Relaxed structures: AgZn with Au on 2 of 10 Ag sites

The cell and atoms relaxed within their starting symmetry. The learned potential PET-MAD chose the sites of any additives.

The crystal (Ag4AuZn5), relaxed in r2SCAN:
{"group": "C2/m", "cell": {"a": 13.334, "b": 4.449, "c": 5.436, "beta": 105.74}, "sites": [["Ag", "4i", 0.1029, 0, 0.4169], ["Ag", "4i", 0.2021, 0.5, 0.7989], ["Au", "2b", 0, 0.5, 0], ["Zn", "2d", 0, 0.5, 0.5], ["Zn", "4i", 0.0975, 0, 0.9076], ["Zn", "4i", 0.197, 0.5, 0.2949]]}
